FrKAlAgCl6 (F-43m)

FrKAlAgCl6 was built from Fr2ScAgCl6 (Fm-3m; itself a constructed crystal) by replacing 50% of the Fr by K in an ordered pattern, then replacing Sc by Al.

How was it computed?
We optimised the atoms and lattice with plane-wave HSE06 in VASP, keeping the symmetry. For comparison we relaxed it with r2SCAN (VASP), the machine-learned potential PET-MAD-S 1.6 and SCAN (VASP).

Computing times, on virtual CPUs of a shared Intel Xeon server
Method | k-points | One run
HSE06 (VASP) | 2×2×2 | 6.4 min on 1 CPU
r2SCAN (VASP) | 4×4×4 | 2.8 min on 1 CPU
SCAN (VASP) | 4×4×4 | 2.8 min on 2 CPUs
TM (VASP) | 4×4×4 | 3 min on 1 CPU
RS-DDH (VASP) | 3×3×3 | 1.8 min on 8 CPUs
HSE06+BSE (VASP) | 4×4×4 | 13 min on 16 CPUs
PET-MAD-S 1.6 | n/a | under 1 s on 1 CPU
One run is the wall time to compute the 10-atom cell from scratch, at fixed geometry with those k-points, plus any analysis of its bands, orbitals and charges, which differs between methods. One run of RS-DDH (VASP) leaves out the run for its permittivity. Semilocal runs correct the energies, forces and stresses of HSE06 (VASP) for a coarse k-mesh, and a single run's time leaves them out. The time of a method with +BSE in its name includes its semilocal bands and screening, but not the run whose gap it borrows.

Optical values are for the mean permittivity over polarisations, from direct transitions, broadened by 0.1 eV or more, and lack excitons, local fields and phonons. They have a k-mesh of their own (6×6×6), which can leave them a few per cent off. For HSE06 they come from its own bands, often on a coarser mesh. The onset of absorption is not the band gap. In tests on known crystals, it was typically 23% too low in PBEsol and 8% too low in r2SCAN, but 9% too high with the hybrid HSE06. In tests on transparent crystals, the index at 589 nm was typically 11% too high in PBEsol and 6% too high in r2SCAN, and 3 or 4% off with the hybrid HSE06. The HSE06 k-mesh is coarse, which can put its gap about 0.05 eV off.

Where are the atoms?
Cubic, F-43m (No. 216), with a = 10.243 Å
Cl 24f (0, 0, 0.2714)
Al 4b (0, 0, 1/2)
Ag 4a (0, 0, 0)
K 4d (1/4, 1/4, 3/4)
Fr 4c (1/4, 1/4, 1/4)

Al has 6 Cl at 2.34 Å; Ag has 6 Cl at 2.78 Å.

What does the calculation predict?
Band gap (eV): HSE06 gives 3.82, r2SCAN gives 2.86, SCAN gives 2.78
Formation energy (eV/atom): HSE06 gives −1.603, r2SCAN gives −1.745, PET-MAD-S 1.6 gives −1.785, SCAN gives −1.756
Volume per atom (Å³): HSE06 gives 26.87, r2SCAN gives 26.27, PET-MAD-S 1.6 gives 26.32, SCAN gives 25.97
Onset of strong absorption (10 per μm), in eV: HSE06 gives 6.33, r2SCAN gives 5.45
Reflectance at 589 nm (%): HSE06 gives 7.6, r2SCAN gives 8.9
Refractive index at 589 nm: HSE06 gives 1.76, r2SCAN gives 1.85

In HSE06 the gap is direct; the valence edge is mainly Cl p and Ag d; the conduction edge is mainly Ag s and Al s. The hybrid RS-DDH in the program VASP disagrees on the band gap, giving 4.91 eV. Excitons were added by the Bethe-Salpeter equation (HSE06+BSE, in VASP), on r2SCAN bands moved rigidly to the gap of HSE06. In tests, such excitons' binding energies lay 10 to 90% above those of published calculations. The ions are held still. In a polar crystal their screening weakens the real binding, at times severalfold if it is well under 1 eV. The equation's k-mesh and limited bands can put its refractive index 5% off, or 10% near the absorption edge. HSE06's gap is often 1 to 3 eV too narrow in a wide-gap crystal, and about 1 eV in a thin film, which puts the excitons too low by as much, and an index up to 15% too high. In HSE06+BSE, the lowest direct exciton's binding energy is 0.92 eV and the mean refractive index at 589 nm is 1.89. The binding energy counts from the smallest direct gap, and that exciton is dark or weak.

What is known of its stability?
At 0 K, PBEsol in the program VASP finds a vibration that is very soft or unstable.